Relaxed structures from a DFT study of an extra O atom in amorphous Ti37Al27C36

They can include metastable forms, forms that only their symmetry keeps from distorting, and reference structures, such as a clean host or a free molecule. Many lattices were held, and may come from another functional. Learned potentials proposed many of the starting structures, and made any amorphous part.

A cell of the glass with one added O atom (30 Al, 40 C, 1 O and 40 Ti atoms), relaxed in r2SCAN:
111
Lattice="11.2865 0.076 -0.1078 0.0751 11.1126 0.0638 -0.1044 0.0649 10.8659" pbc="T T T"
Ti 2.221 9.205 0.124
C 4.421 4.817 0.333
C 1.251 4.629 0.385
C 6.516 9.547 0.442
Ti 6.77 4.901 0.482
Ti 6.486 0.49 0.742
Ti 9.366 1.388 0.662
Ti 10.288 4.395 0.731
C 10.062 10.556 0.705
Al 3.421 6.574 0.847
Ti 10.74 8.534 1.043
Al 3.296 0.629 1.065
C 1.485 7.435 1.166
Al 2.864 3.815 1.558
C 6.861 6.592 1.617
Al 7.601 8.453 1.689
Ti 4.596 9.054 1.828
Ti 0.64 10.88 1.975
C 10.138 2.947 2.135
C 2.744 10.103 2.104
C 8.024 1.15 2.227
Ti 1.023 5.793 2.224
Al 8.749 6.027 2.232
Al 7.986 3.223 2.321
Ti 5.167 4.904 2.574
C 4.316 6.791 2.621
Ti 9.097 10.341 2.599
Al 0.796 2.583 2.735
Al 4.84 1.952 2.803
C 11.014 9.221 2.971
Ti 1.869 8.478 3.107
C 4.095 7.843 3.48
C 0.587 0.757 3.674
Ti 9.842 1.502 3.653
Ti 6.263 7.218 3.694
Ti 2.626 0.154 3.904
Ti 10.091 4.32 3.893
Al 10.677 7.502 3.944
C 5.297 0.37 4.046
Al 6.634 9.891 3.966
C 1.33 6.615 4.132
Ti 7.214 1.321 4.157
C 8.949 6.357 4.178
Al 3.042 3.087 4.312
C 8.538 3.061 4.535
C 8.545 10.659 4.548
Ti 3.56 6.097 4.561
C 5.702 5.504 4.686
Ti 11.237 10.121 4.797
Al 1.201 4.823 5.049
C 2.066 9.493 5.052
Ti 7.627 4.937 5.162
Ti 4.169 8.841 5.213
Al 0.739 1.769 5.346
C 6.281 8.512 5.405
Ti 8.365 8.358 5.576
C 2.677 1.386 5.721
Al 5.108 3.928 5.686
Ti 4.731 1.132 5.929
C 10.58 8.177 5.928
C 10.844 4.686 6.017
Ti 1.5 7.676 5.995
Al 9.784 6.303 6.085
Ti 9.791 2.857 6.382
C 3.64 7.2 6.376
Al 8.718 11.168 6.395
Ti 5.746 6.769 6.532
O 4.442 10.347 6.562
C 7.942 6.391 6.816
Ti 2.49 10.526 6.817
Al 7.067 2.594 6.872
C 2.832 1.545 7.147
Ti 6.183 9.672 7.149
Al 3.005 5.438 7.159
Al 11.138 0.519 7.267
C 8.228 9.57 7.572
Ti 10.211 9.167 7.76
Al 0.228 5.098 7.938
Al 1.362 2.727 8.032
Al 4.053 2.966 7.995
Ti 8.21 4.92 8.297
Al 7.643 7.716 8.315
C 1.667 6.488 8.436
Al 1.38 8.592 8.429
C 5.7 8.225 8.47
Al 8.992 1.229 8.587
Ti 3.705 7.705 8.555
Al 5.974 0.954 8.791
C 2.933 9.71 8.873
Al 5.317 5.126 8.969
Ti 2.794 0.685 9.24
Al 10.301 3.292 9.238
C 10.063 5.36 9.342
C 2.711 2.764 9.595
C 7.08 5.965 9.615
Ti 2.614 4.759 9.711
C 0.067 8.809 9.818
Ti 4.859 9.869 9.822
C 10.088 8.242 9.871
C 7.693 0.87 10.02
Al 7.353 2.862 10.019
Al 11.167 10.932 9.985
Ti 0.453 6.588 10.208
Ti 8.357 9.858 10.217
C 4.615 0.72 10.344
Ti 8.843 6.774 10.481
Ti 6.021 7.626 10.55
Ti 4.504 2.797 10.681
C 1.478 0.372 10.839
C 4.022 8.22 10.823
Ti 1.17 2.442 10.86

A cell of the glass with one added O atom (30 Al, 40 C, 1 O and 40 Ti atoms), relaxed in r2SCAN:
111
Lattice="11.2547 -0.2421 0.0529 -0.2423 11.3193 0.2202 0.0517 0.2274 10.7646" pbc="T T T"
Ti 7.471 -0.007 0.163
Ti 10.588 7.896 0.265
C 9.239 1.565 0.557
C 7.918 5.788 0.552
C 9.366 6.017 0.589
Ti 9.911 10.764 0.732
Ti -0.031 2.477 0.78
Ti 8.687 3.822 0.758
Al 3.931 6.536 0.804
Al 3.253 1.718 0.857
Al 11.065 4.997 0.934
Ti 5.78 8.643 1.116
C 8.752 9.021 1.1
Ti 6.163 2.168 1.208
Al 1.393 10.921 1.421
Al 3.017 8.787 1.8
C 5.847 10.575 1.791
Al 2.022 4.063 1.893
C 0.129 0.718 1.963
Ti 6.265 5.414 2.025
Al 1.459 6.799 2.11
Ti 8.492 7.136 2.109
C 6.673 0.389 2.255
C 7.492 3.379 2.327
C 9.609 9.073 2.257
C 6.636 7.651 2.741
Ti 4.031 11.02 2.782
Ti 8.764 1.364 2.91
Ti 7.516 9.782 2.901
C 10.907 1.326 3.05
Ti 4.236 3.068 3.063
C 6.329 3.399 3.154
Ti 1.778 1.446 3.373
Al 3.665 5.656 3.501
Al 10.733 7.808 3.457
Al 4.846 7.947 3.519
Al 10.981 5.051 3.646
Ti 10.298 10.492 3.732
C 3.984 1.231 3.922
C 9.356 6.371 3.853
Ti 8.452 4.265 3.965
Al 1.671 9.891 4.129
Ti 6.356 1.3 4.211
C 3.184 0.169 4.493
C 8.342 10.839 4.523
Ti 7.121 6.923 4.683
C 8.571 2.328 4.838
Al 1.926 4.105 4.806
Ti 10.76 2.348 4.855
C 3.882 4.238 5.025
Ti 5.897 4.349 5.001
Al 1.493 6.946 5.107
C 1.557 2.239 5.312
C 8.787 9.732 5.324
C 5.359 8.267 5.386
Ti 4.002 9.851 5.548
Ti 3.586 2.111 5.742
C 7.706 5.145 5.732
Ti 6.658 9.868 5.685
Al 9.406 6.381 5.865
Al 10.779 9.041 5.899
Ti 4.24 6.665 6.025
Ti 1.491 0.275 6.125
C 6.066 0.334 6.156
Ti 8.765 0.666 6.153
Al 11.175 4.72 6.358
C 6.275 7.798 6.406
Al 6.222 2.282 6.666
C 10.611 1.42 6.803
Ti 8.617 3.595 6.785
Al 2.032 8.753 6.861
C 5.2 10.553 7.156
Al 4.383 4.26 7.291
Ti 8.453 8.586 7.263
Ti 1.149 2.797 7.354
Ti 6.747 5.916 7.42
Al 2.034 5.607 7.535
C 0.098 0.936 7.686
C 2.855 1.316 7.66
C 7.86 1.882 7.72
Ti -0.073 7.441 7.794
Al 3.376 10.854 7.876
C 8.519 10.453 8.238
Ti 6.852 0.055 8.279
Ti 5.626 8.656 8.323
C 7.884 4.669 8.527
C 7.318 7.518 8.748
Ti 10.558 10.122 8.73
Al 4.16 2.167 8.927
Al 4.067 6.47 8.866
Ti 9.675 1.798 9.041
Al 10.984 4.417 9.042
C 9.022 4.088 9.054
C 9.89 8.177 9.068
Ti 6.94 2.866 9.233
Ti 1.486 0.976 9.271
Ti 8.941 6.325 9.319
C 0.482 2.856 9.483
O 3.228 10.084 9.469
C 8.78 11.066 9.531
Al 1.681 9.186 9.6
C 5.713 1.276 9.859
Al 2.163 3.876 9.923
Ti 8.082 9.105 9.936
Al 1.622 6.601 10.029
C 6.155 9.868 10.016
Al 6.371 6.499 10.196
C 0.451 10.455 10.539
C 8.094 2.229 10.742
Ti 4.505 10.967 10.708
Al 4.644 4.315 10.848

A cell of the glass with one added O atom (30 Al, 40 C, 1 O and 40 Ti atoms), relaxed in r2SCAN:
111
Lattice="11.3664 -0.0949 0.0507 -0.0929 10.8277 -0.1301 0.0489 -0.1298 11.0507" pbc="T T T"
Al 0.235 8.821 -0.066
Al 2.432 10.405 -0.074
Al 2.766 7.532 -0.033
Al 8.288 9.083 0.098
C 10.32 1.666 0.23
Al 9.706 6.879 0.169
Al 6.459 0.712 0.334
Al 2.184 2.314 0.519
Al 9.256 4.372 0.565
Ti 6.847 3.709 1.017
Al 4.82 8.923 1.069
C 5.441 2.22 1.247
Al 8.745 1.39 1.49
Ti 7.029 6.939 1.58
C 5.56 5.218 1.734
Ti 0.613 6.728 1.673
Ti 11.132 0.031 1.848
Ti 4.308 0.603 1.94
Ti 11.068 2.868 1.966
C 0.218 8.925 1.995
Ti 4.267 3.529 2.216
Ti 2.296 9.045 2.24
Ti 4.022 6.586 2.443
Ti 6.972 9.965 2.368
C 9.118 10.564 2.531
Al 1.976 4.597 2.585
C 5.888 8.236 2.63
Ti 9.623 8.508 2.611
C 0.031 4.888 2.792
Al 2.16 1.696 2.911
Al 6.399 2.16 3.181
Al 9.061 6.003 3.18
C 1.927 7.087 3.209
C 0.226 1.486 3.313
Al 8.627 3.397 3.313
C 5.772 0.36 3.49
C 2.921 10.711 3.453
Ti 6.208 5.074 3.704
C 10.361 4.361 3.779
C 8.558 9.988 3.788
Al 0.492 8.504 4.048
Ti 4.639 9.492 4.016
C 5.078 3.373 4.23
Ti 9.736 0.957 4.411
C 4.716 6.488 4.393
C 10.137 7.295 4.386
C 2.501 9.689 4.426
Ti 0.648 5.989 4.509
Ti 7.028 7.686 4.547
Ti 0.683 3.152 4.577
Ti 4.254 1.471 4.683
Ti 1.036 0.239 4.833
C 8.051 2.188 4.824
Ti 3.363 4.472 4.949
Ti 2.92 7.584 4.991
Ti 6.989 0.06 5.217
C 4.994 7.705 5.21
C 10.604 4.414 5.319
Ti 9.569 9.083 5.547
C 7.356 5.658 5.649
C 2.149 1.741 5.775
Ti 6.607 3.418 5.754
C 5.022 -0.099 6.052
C 2.025 5.971 6.063
Ti 9.604 6.075 6.05
C 10.745 0.105 6.209
C 8.027 1.619 6.183
C 2.021 3.105 6.233
C 7.458 8.957 6.182
Ti 5.277 5.978 6.373
Ti 9.344 3.234 6.521
C 3.253 5.643 6.669
Ti 5.44 8.899 6.84
Ti 3.173 0.073 6.894
C 7.869 4.902 6.889
Al 0.766 7.533 6.904
Ti 0.604 4.667 7.125
Ti 0.44 1.803 7.154
Al 9.109 0.388 7.254
Al 5.565 1.506 7.257
Ti 7.588 7.127 7.346
C 8.302 9.206 7.37
Al 0.34 10.018 7.46
Ti 3.25 3.429 7.934
C 10.79 6.325 7.873
C 10.513 3.127 8.221
C 5.689 6.883 8.187
C 4.011 1.414 8.502
Ti 9.823 8.144 8.608
Al 2.592 8.815 8.617
Ti 6.395 4.552 8.702
Ti 3.606 6.149 8.664
Ti 9.4 4.982 8.774
O 8.565 0.764 8.896
C 1.791 4.722 8.953
Al 7.47 10.077 9.02
Al 2.149 1.163 9.154
Al 4.668 10.624 9.292
C 4.438 4.41 9.524
Ti 0.654 6.327 9.548
Al 9.332 2.165 9.617
Al 5.235 8.135 9.65
Ti 0.418 3.452 9.838
Al 7.511 6.675 9.941
C 6.849 2.969 10.012
C 8.048 3.668 10.044
Al 11.194 0.087 10.116
Ti 4.905 2.483 10.224
C 10.805 5.049 10.716
Al 2.765 4.595 10.802
Al 5.169 5.706 10.958
